Relaxed structures from a DFT study of these cases:
- (dimethylamino)trimethylsilane adsorbed on Si(100)-(2×1), with one NH2 and one H on each dimer, and every NH2 on the same side of the row
- the reaction N-H* + SiMe3(NMe2) → N-SiMe3* + HNMe2 (SiMe3(NMe2) = (dimethylamino)trimethylsilane) on Si(100)-(2×1), with one NH2 and one H on each dimer, and every NH2 on the same side of the row
- the reaction Si-H* + SiMe3(NMe2) → Si-SiMe3* + HNMe2 (SiMe3(NMe2) = (dimethylamino)trimethylsilane) on Si(100)-(2×1), with one NH2 and one H on each dimer, and every NH2 on the same side of the row
- the reaction Si-H* + SiMe3(NMe2) → Si-NMe2* + SiHMe3 (SiMe3(NMe2) = (dimethylamino)trimethylsilane) on Si(100)-(2×1), with one NH2 and one H on each dimer, and every NH2 on the same side of the row

They can include metastable forms and reference structures, such as a clean host or a free molecule. Learned potentials proposed many of the starting structures, and made any amorphous part.

A slab (C3H36N4Si57), relaxed in r2SCAN+rVV10 with the first 32 atoms held:
100
Lattice="10.8715 0 0 0 10.8715 0 0 0 32.5" pbc="T T F"
H 0.806 0.806 6.006
H 6.239 0.804 6
H 1.912 1.912 6.006
H 7.35 1.914 6
H 3.524 3.524 6.006
H 8.957 3.522 6
H 4.63 4.63 6.006
H 10.068 4.632 6
H 0.804 6.239 6
H 6.242 6.242 6.006
H 7.348 7.348 6.006
H 1.914 7.35 6
H 3.522 8.957 6
H 8.959 8.959 6.006
H 4.632 10.068 6
H 10.066 10.066 6.006
Si 0 0 6.928
Si 5.436 0 6.928
Si 2.718 2.718 6.928
Si 8.154 2.718 6.928
Si 0 5.436 6.928
Si 5.436 5.436 6.928
Si 2.718 8.154 6.928
Si 8.154 8.154 6.928
Si 4.077 1.359 8.287
Si 9.513 1.359 8.287
Si 1.359 4.077 8.287
Si 6.795 4.077 8.287
Si 4.077 6.795 8.287
Si 9.513 6.795 8.287
Si 1.359 9.513 8.287
Si 6.795 9.513 8.287
Si 8.13 0.023 9.642
Si 5.447 2.698 9.646
Si 10.851 2.743 9.647
Si 8.185 5.413 9.64
Si 2.693 5.457 9.647
Si 0.024 8.122 9.64
Si 5.413 8.179 9.643
Si 2.74 10.859 9.645
Si 1.368 1.373 10.931
Si 4.059 4.071 10.934
Si 6.804 6.795 10.908
Si 9.511 9.501 10.907
Si 6.79 1.362 11.074
Si 9.525 4.087 11.088
Si 1.352 6.784 11.088
Si 4.074 9.518 11.077
Si 5.455 5.425 12.212
Si 8.159 8.149 12.238
Si 0.016 10.847 12.208
Si 2.697 2.735 12.293
Si 5.437 0.002 12.476
Si 8.158 2.719 12.461
Si 0.013 5.426 12.52
Si 2.718 8.148 12.465
Si 9.601 1.273 13.659
Si 4.008 1.426 13.738
Si 6.736 4.15 13.715
Si 4.183 6.733 13.674
Si 9.438 6.87 13.74
Si 6.876 9.449 13.718
Si 1.294 9.58 13.719
Si 1.429 4.016 13.838
Si 2.204 0.507 14.935
Si 4.948 3.224 14.936
Si 7.63 5.951 14.939
Si 10.36 8.676 14.942
Si 8.668 10.401 14.936
Si 0.442 2.184 14.991
Si 3.298 4.987 14.975
Si 5.941 7.675 14.951
H 2.577 0.102 16.33
H 5.341 2.858 16.337
H 7.975 5.569 16.342
H 10.734 8.318 16.348
N 8.357 0.093 16.57
H 7.656 0.823 16.64
N 10.637 2.412 16.568
N 3.186 5.632 16.595
N 5.593 8.164 16.587
H 0.412 5.421 16.68
H 2.683 6.507 16.678
H 5.126 9.055 16.696
H 9.937 1.697 16.767
H 5.114 7.467 17.146
H 8.122 10.24 17.239
H 2.879 5.012 17.332
H 2.715 2.895 17.436
C 0.068 5.125 17.674
H 9.878 5.374 17.732
Si 0.295 3.291 17.964
C 2.086 2.866 18.332
H 0.596 5.739 18.41
H 2.143 1.841 18.708
H 2.536 3.518 19.086
H 9.046 2.971 19.201
C 10.098 2.747 19.394
H 10.188 1.673 19.569
H 10.381 3.26 20.317

A slab (C3H36N4Si57), relaxed in r2SCAN+rVV10 with the first 32 atoms held:
100
Lattice="10.8715 0 0 0 10.8715 0 0 0 32.5" pbc="T T F"
H 0.806 0.806 6.005
H 6.239 0.804 6
H 1.912 1.912 6.005
H 7.35 1.914 6
H 3.524 3.524 6.005
H 8.957 3.522 6
H 4.63 4.63 6.005
H 10.068 4.632 6
H 0.804 6.239 6
H 6.242 6.242 6.005
H 7.348 7.348 6.005
H 1.914 7.35 6
H 3.522 8.957 6
H 8.959 8.959 6.005
H 4.632 10.068 6
H 10.066 10.066 6.005
Si 0 0 6.928
Si 5.436 0 6.928
Si 2.718 2.718 6.928
Si 8.154 2.718 6.928
Si 0 5.436 6.928
Si 5.436 5.436 6.928
Si 2.718 8.154 6.928
Si 8.154 8.154 6.928
Si 4.077 1.359 8.287
Si 9.513 1.359 8.287
Si 1.359 4.077 8.287
Si 6.795 4.077 8.287
Si 4.077 6.795 8.287
Si 9.513 6.795 8.287
Si 1.359 9.513 8.287
Si 6.795 9.513 8.287
Si 8.126 0.026 9.643
Si 5.458 2.692 9.643
Si 10.846 2.74 9.642
Si 8.176 5.416 9.645
Si 2.698 5.456 9.641
Si 0.018 8.133 9.643
Si 5.415 8.177 9.645
Si 2.745 10.849 9.643
Si 1.361 1.361 10.913
Si 4.079 4.073 10.919
Si 6.798 6.8 10.927
Si 9.503 9.515 10.918
Si 6.788 1.355 11.089
Si 9.504 4.069 11.081
Si 1.36 6.795 11.071
Si 4.09 9.522 11.085
Si 2.721 2.713 12.237
Si 5.45 5.42 12.235
Si 0.003 10.87 12.223
Si 8.147 8.168 12.253
Si 5.445 -0.001 12.513
Si 8.147 2.707 12.489
Si 0.008 5.423 12.461
Si 2.735 8.147 12.46
Si 9.606 1.293 13.72
Si 4.003 1.448 13.743
Si 1.45 4.018 13.718
Si 6.71 4.131 13.747
Si 4.179 6.729 13.701
Si 9.446 6.85 13.696
Si 1.302 9.578 13.693
Si 6.893 9.458 13.787
Si 2.183 0.51 14.917
Si 7.654 5.943 14.92
Si 10.403 8.619 14.901
Si 0.514 2.246 14.955
Si 4.914 3.23 15.008
Si 3.232 4.976 14.954
Si 5.947 7.653 14.981
Si 8.755 10.364 14.983
H 2.48 0.116 16.329
H 5.91 0.172 16.326
H 8.073 5.609 16.316
H 10.786 8.247 16.304
N 0.212 2.728 16.607
N 2.872 5.563 16.564
H 2.342 6.427 16.585
N 5.571 8.041 16.633
H 10.579 3.597 16.731
N 8.656 10.808 16.667
H 5.242 8.977 16.83
H 8.105 0.75 16.902
H 7.924 2.919 16.88
H 4.995 7.366 17.121
H 4.378 0.273 17.198
C 5.417 0.606 17.199
H 10.66 2.017 17.193
Si 5.465 2.487 17.186
H 2.423 4.898 17.183
H 8.42 10.06 17.309
C 7.187 3.068 17.675
H 7.18 4.136 17.9
H 5.902 0.212 18.098
H 3.215 2.785 18.197
C 4.232 3.088 18.462
H 7.53 2.539 18.57
H 4.251 4.175 18.557
H 4.465 2.653 19.439

A slab (C3H36N4Si57), relaxed in r2SCAN+rVV10 with the first 32 atoms held:
100
Lattice="10.8715 0 0 0 10.8715 0 0 0 32.5" pbc="T T F"
H 0.806 0.806 6.005
H 6.239 0.804 6
H 1.912 1.912 6.005
H 7.35 1.914 6
H 3.524 3.524 6.005
H 8.957 3.522 6
H 4.63 4.63 6.005
H 10.068 4.632 6
H 0.804 6.239 6
H 6.242 6.242 6.005
H 7.348 7.348 6.005
H 1.914 7.35 6
H 3.522 8.957 6
H 8.959 8.959 6.005
H 4.632 10.068 6
H 10.066 10.066 6.005
Si 0 0 6.928
Si 5.436 0 6.928
Si 2.718 2.718 6.928
Si 8.154 2.718 6.928
Si 0 5.436 6.928
Si 5.436 5.436 6.928
Si 2.718 8.154 6.928
Si 8.154 8.154 6.928
Si 4.077 1.359 8.287
Si 9.513 1.359 8.287
Si 1.359 4.077 8.287
Si 6.795 4.077 8.287
Si 4.077 6.795 8.287
Si 9.513 6.795 8.287
Si 1.359 9.513 8.287
Si 6.795 9.513 8.287
Si 8.126 0.027 9.643
Si 5.458 2.692 9.644
Si 10.846 2.74 9.642
Si 8.176 5.417 9.646
Si 2.698 5.456 9.642
Si 0.018 8.134 9.643
Si 5.416 8.177 9.646
Si 2.745 10.849 9.644
Si 1.361 1.361 10.913
Si 4.079 4.073 10.919
Si 6.797 6.8 10.927
Si 9.504 9.516 10.918
Si 6.788 1.355 11.089
Si 9.504 4.069 11.081
Si 1.361 6.795 11.071
Si 4.09 9.522 11.086
Si 2.72 2.713 12.236
Si 5.45 5.419 12.236
Si 0.003 10.87 12.222
Si 8.147 8.169 12.253
Si 5.446 -0.001 12.513
Si 8.146 2.707 12.488
Si 0.008 5.424 12.46
Si 2.736 8.147 12.46
Si 9.607 1.294 13.719
Si 4.002 1.449 13.742
Si 1.45 4.019 13.718
Si 6.71 4.13 13.749
Si 4.18 6.73 13.702
Si 9.446 6.85 13.695
Si 1.302 9.578 13.692
Si 6.895 9.459 13.787
Si 2.183 0.51 14.916
Si 7.655 5.942 14.92
Si 10.403 8.619 14.9
Si 0.514 2.246 14.954
Si 4.912 3.23 15.007
Si 3.232 4.977 14.953
Si 5.949 7.654 14.981
Si 8.757 10.365 14.982
H 2.482 0.116 16.328
H 5.943 0.181 16.328
H 8.075 5.608 16.316
H 10.786 8.246 16.302
N 0.215 2.727 16.607
N 2.874 5.562 16.565
H 2.357 6.433 16.591
N 5.574 8.043 16.633
H 10.578 3.593 16.734
N 8.659 10.812 16.666
H 5.261 8.982 16.836
H 8.116 0.761 16.898
H 7.901 2.931 16.943
H 4.995 7.372 17.124
H 4.389 0.253 17.165
C 5.423 0.603 17.191
H 10.673 2.013 17.195
Si 5.441 2.484 17.189
H 2.419 4.898 17.181
H 8.415 10.069 17.309
C 7.142 3.092 17.714
H 7.121 4.165 17.913
H 5.894 0.212 18.099
H 3.162 2.753 18.146
C 4.17 3.051 18.446
H 7.464 2.587 18.63
H 4.185 4.135 18.568
H 4.378 2.593 19.417

A slab (H28N4Si56), relaxed in r2SCAN+rVV10 with the first 32 atoms held:
88
Lattice="10.8715 0 0 0 10.8715 0 0 0 32.5" pbc="T T F"
H 0.806 0.806 6.005
H 6.239 0.804 6
H 1.912 1.912 6.005
H 7.35 1.914 6
H 3.524 3.524 6.005
H 8.957 3.522 6
H 4.63 4.63 6.005
H 10.068 4.632 6
H 0.804 6.239 6
H 6.242 6.242 6.005
H 7.348 7.348 6.005
H 1.914 7.35 6
H 3.522 8.957 6
H 8.959 8.959 6.005
H 4.632 10.068 6
H 10.066 10.066 6.005
Si 0 0 6.928
Si 5.436 0 6.928
Si 2.718 2.718 6.928
Si 8.154 2.718 6.928
Si 0 5.436 6.928
Si 5.436 5.436 6.928
Si 2.718 8.154 6.928
Si 8.154 8.154 6.928
Si 4.077 1.359 8.287
Si 9.513 1.359 8.287
Si 1.359 4.077 8.287
Si 6.795 4.077 8.287
Si 4.077 6.795 8.287
Si 9.513 6.795 8.287
Si 1.359 9.513 8.287
Si 6.795 9.513 8.287
Si 8.131 0.023 9.644
Si 5.461 2.697 9.644
Si 10.848 2.741 9.643
Si 8.172 5.412 9.642
Si 2.696 5.459 9.644
Si 0.025 8.133 9.643
Si 5.412 8.176 9.643
Si 2.737 10.848 9.642
Si 1.353 1.354 10.92
Si 4.081 4.081 10.921
Si 6.789 6.79 10.92
Si 9.517 9.516 10.921
Si 6.798 1.363 11.083
Si 9.508 4.076 11.079
Si 1.363 6.799 11.083
Si 4.073 9.512 11.078
Si 2.731 2.702 12.224
Si 8.166 8.138 12.224
Si 10.869 0.001 12.253
Si 5.433 5.438 12.253
Si 8.161 2.715 12.488
Si 0.002 5.433 12.469
Si 2.726 8.152 12.489
Si 5.436 10.868 12.47
Si 4.019 1.432 13.726
Si 1.441 3.997 13.689
Si 6.722 4.142 13.73
Si 9.456 6.868 13.725
Si 6.876 9.433 13.69
Si 1.286 9.579 13.732
Si 9.59 1.292 13.754
Si 4.155 6.729 13.755
Si 2.22 0.506 14.932
Si 4.917 3.238 14.94
Si 7.658 5.94 14.93
Si 10.353 8.674 14.94
Si 0.535 2.233 14.962
Si 3.183 4.944 14.954
Si 5.974 7.666 14.964
Si 8.62 10.379 14.953
H 2.588 0.142 16.341
H 5.286 2.863 16.342
H 8.024 5.575 16.339
H 10.72 8.298 16.342
N 2.553 5.404 16.502
N 7.993 10.843 16.502
N 0.288 2.76 16.615
N 5.737 8.182 16.621
H 10.425 3.44 16.77
H 5.005 8.861 16.791
H 1.984 4.71 16.973
H 7.44 10.146 16.986
H 8.58 0.479 17.147
H 3.144 5.892 17.158
H 0.235 2.044 17.327
H 5.697 7.461 17.328

A slab (C2H33N5Si56), relaxed in r2SCAN+rVV10 with the first 32 atoms held:
96
Lattice="10.8715 0 0 0 10.8715 0 0 0 32.5" pbc="T T F"
H 0.806 0.806 6.005
H 6.239 0.804 6
H 1.912 1.912 6.005
H 7.35 1.914 6
H 3.524 3.524 6.005
H 8.957 3.522 6
H 4.63 4.63 6.005
H 10.068 4.632 6
H 0.804 6.239 6
H 6.242 6.242 6.005
H 7.348 7.348 6.005
H 1.914 7.35 6
H 3.522 8.957 6
H 8.959 8.959 6.005
H 4.632 10.068 6
H 10.066 10.066 6.005
Si 0 0 6.928
Si 5.436 0 6.928
Si 2.718 2.718 6.928
Si 8.154 2.718 6.928
Si 0 5.436 6.928
Si 5.436 5.436 6.928
Si 2.718 8.154 6.928
Si 8.154 8.154 6.928
Si 4.077 1.359 8.287
Si 9.513 1.359 8.287
Si 1.359 4.077 8.287
Si 6.795 4.077 8.287
Si 4.077 6.795 8.287
Si 9.513 6.795 8.287
Si 1.359 9.513 8.287
Si 6.795 9.513 8.287
Si 8.129 0.027 9.644
Si 5.461 2.698 9.645
Si 10.852 2.737 9.646
Si 8.173 5.408 9.64
Si 2.697 5.457 9.644
Si 0.024 8.135 9.642
Si 5.413 8.175 9.641
Si 2.735 10.851 9.644
Si 1.359 1.359 10.934
Si 4.08 4.077 10.923
Si 6.788 6.785 10.916
Si 9.517 9.522 10.917
Si 6.796 1.364 11.088
Si 9.503 4.066 11.076
Si 1.362 6.798 11.077
Si 4.079 9.517 11.072
Si 2.744 2.702 12.246
Si 8.165 8.14 12.213
Si 10.861 0.009 12.259
Si 5.429 5.438 12.252
Si 5.431 0.003 12.475
Si 8.159 2.711 12.501
Si 10.868 5.425 12.454
Si 2.729 8.159 12.47
Si 1.429 4.002 13.686
Si 6.723 4.152 13.737
Si 4.147 6.737 13.738
Si 9.458 6.865 13.702
Si 6.876 9.433 13.68
Si 1.298 9.583 13.713
Si 9.581 1.285 13.782
Si 4.046 1.447 13.762
Si 2.224 0.503 14.927
Si 3.165 4.963 14.934
Si 7.66 5.962 14.919
Si 5.964 7.671 14.949
Si 10.382 8.652 14.912
Si 0.539 2.234 14.966
Si 4.929 3.288 14.995
Si 8.639 10.326 14.956
H 2.555 0.11 16.337
H 8.035 5.621 16.331
H 10.739 8.277 16.317
H 7.426 3.168 16.411
N 2.556 5.452 16.486
N 0.313 2.775 16.622
N 5.715 8.187 16.61
N 8.036 10.637 16.559
N 5.346 3.063 16.663
H 10.484 3.494 16.762
H 4.959 8.844 16.766
H 7.423 9.908 16.913
H 1.973 4.775 16.963
H 3.182 5.903 17.137
H 3.336 2.731 17.191
C 6.693 2.866 17.16
H 8.703 0.03 17.271
H 0.189 2.058 17.324
H 5.666 7.456 17.307
H 6.886 1.814 17.402
C 4.341 2.579 17.59
H 4.464 1.506 17.797
H 6.859 3.473 18.061
H 4.41 3.113 18.547

A slab (C2H33N5Si56), relaxed in r2SCAN+rVV10 with the first 32 atoms held:
96
Lattice="10.8715 0 0 0 10.8715 0 0 0 32.5" pbc="T T F"
H 0.806 0.806 6.005
H 6.239 0.804 6
H 1.912 1.912 6.005
H 7.35 1.914 6
H 3.524 3.524 6.005
H 8.957 3.522 6
H 4.63 4.63 6.005
H 10.068 4.632 6
H 0.804 6.239 6
H 6.242 6.242 6.005
H 7.348 7.348 6.005
H 1.914 7.35 6
H 3.522 8.957 6
H 8.959 8.959 6.005
H 4.632 10.068 6
H 10.066 10.066 6.005
Si 0 0 6.928
Si 5.436 0 6.928
Si 2.718 2.718 6.928
Si 8.154 2.718 6.928
Si 0 5.436 6.928
Si 5.436 5.436 6.928
Si 2.718 8.154 6.928
Si 8.154 8.154 6.928
Si 4.077 1.359 8.287
Si 9.513 1.359 8.287
Si 1.359 4.077 8.287
Si 6.795 4.077 8.287
Si 4.077 6.795 8.287
Si 9.513 6.795 8.287
Si 1.359 9.513 8.287
Si 6.795 9.513 8.287
Si 8.127 0.028 9.642
Si 5.458 2.697 9.644
Si 10.851 2.74 9.645
Si 8.176 5.412 9.643
Si 2.697 5.458 9.644
Si 0.023 8.132 9.641
Si 5.414 8.174 9.646
Si 2.74 10.851 9.644
Si 1.364 1.363 10.926
Si 4.077 4.076 10.924
Si 6.793 6.786 10.923
Si 9.511 9.517 10.91
Si 6.792 1.363 11.084
Si 9.512 4.076 11.081
Si 1.358 6.794 11.078
Si 4.078 9.515 11.079
Si 10.87 0 12.231
Si 8.155 8.156 12.224
Si 2.724 2.721 12.25
Si 5.438 5.424 12.251
Si 5.436 0 12.48
Si 8.16 2.714 12.485
Si 0.006 5.429 12.477
Si 2.724 8.148 12.472
Si 9.603 1.294 13.73
Si 4.016 1.436 13.738
Si 1.45 4.022 13.737
Si 6.732 4.14 13.746
Si 4.162 6.733 13.726
Si 9.445 6.873 13.704
Si 6.885 9.452 13.715
Si 1.286 9.579 13.708
Si 2.205 0.496 14.922
Si 7.651 5.967 14.924
Si 10.365 8.66 14.927
Si 0.523 2.235 14.967
Si 4.956 3.21 14.994
Si 3.251 4.953 14.969
Si 5.951 7.683 14.958
Si 8.674 10.382 14.963
H 2.563 0.084 16.319
H 8.063 5.633 16.324
H 10.745 8.276 16.326
H 7.452 3.184 16.529
N 0.211 2.719 16.617
N 5.401 2.737 16.611
N 2.943 5.469 16.614
N 5.635 8.18 16.601
N 8.347 10.852 16.614
H 7.717 0.768 16.711
H 10.614 3.609 16.733
H 2.458 6.353 16.709
H 5.16 9.067 16.709
H 3.396 2.277 17.07
H 10.617 2.028 17.195
H 2.489 4.786 17.21
H 5.182 7.491 17.19
H 8.009 10.103 17.208
C 6.64 3.117 17.255
C 4.347 2.464 17.574
H 6.571 4.087 17.771
H 6.915 2.369 18.011
H 4.585 1.575 18.172
H 4.204 3.308 18.265

A slab (H28N4Si56), relaxed in r2SCAN+rVV10 with the first 32 atoms held:
88
Lattice="10.8715 0 0 0 10.8715 0 0 0 32.5" pbc="T T F"
H 0.806 0.806 6.006
H 6.239 0.804 6
H 1.912 1.912 6.006
H 7.35 1.914 6
H 3.524 3.524 6.006
H 8.957 3.522 6
H 4.63 4.63 6.006
H 10.068 4.632 6
H 0.804 6.239 6
H 6.242 6.242 6.006
H 7.348 7.348 6.006
H 1.914 7.35 6
H 3.522 8.957 6
H 8.959 8.959 6.006
H 4.632 10.068 6
H 10.066 10.066 6.006
Si 0 0 6.928
Si 5.436 0 6.928
Si 2.718 2.718 6.928
Si 8.154 2.718 6.928
Si 0 5.436 6.928
Si 5.436 5.436 6.928
Si 2.718 8.154 6.928
Si 8.154 8.154 6.928
Si 4.077 1.359 8.287
Si 9.513 1.359 8.287
Si 1.359 4.077 8.287
Si 6.795 4.077 8.287
Si 4.077 6.795 8.287
Si 9.513 6.795 8.287
Si 1.359 9.513 8.287
Si 6.795 9.513 8.287
Si 8.131 0.024 9.644
Si 5.46 2.696 9.643
Si 10.849 2.741 9.645
Si 8.177 5.41 9.642
Si 2.696 5.459 9.643
Si 0.022 8.134 9.644
Si 5.412 8.177 9.644
Si 2.737 10.85 9.644
Si 1.355 1.358 10.925
Si 4.079 4.078 10.918
Si 6.796 6.792 10.915
Si 9.515 9.518 10.923
Si 6.798 1.362 11.082
Si 9.51 4.073 11.084
Si 1.359 6.797 11.079
Si 4.074 9.515 11.081
Si 2.726 2.713 12.234
Si 5.444 5.43 12.237
Si 8.163 8.145 12.229
Si 10.866 0.006 12.253
Si 5.438 0.001 12.476
Si 8.163 2.705 12.49
Si 0.007 5.43 12.473
Si 2.719 8.152 12.481
Si 4.01 1.431 13.729
Si 1.449 4.01 13.715
Si 6.729 4.144 13.725
Si 4.16 6.724 13.72
Si 9.443 6.855 13.72
Si 6.87 9.432 13.706
Si 1.29 9.586 13.73
Si 9.589 1.286 13.763
Si 2.217 0.507 14.945
Si 4.926 3.232 14.94
Si 7.638 5.951 14.928
Si 10.364 8.652 14.933
Si 0.533 2.236 14.968
Si 3.229 4.955 14.966
Si 5.923 7.676 14.959
Si 8.639 10.34 14.968
H 2.585 0.139 16.349
H 5.303 2.853 16.34
H 8.023 5.573 16.327
H 10.733 8.281 16.34
N 5.412 8.224 16.521
N 0.289 2.764 16.618
N 2.905 5.477 16.599
N 8.112 10.568 16.621
H 2.422 6.362 16.687
H 7.39 0.389 16.779
H 10.514 3.531 16.754
H 6.089 8.765 17.045
H 4.944 7.554 17.117
H 2.446 4.794 17.191
H 0.106 2.051 17.311
H 8.827 10.668 17.328
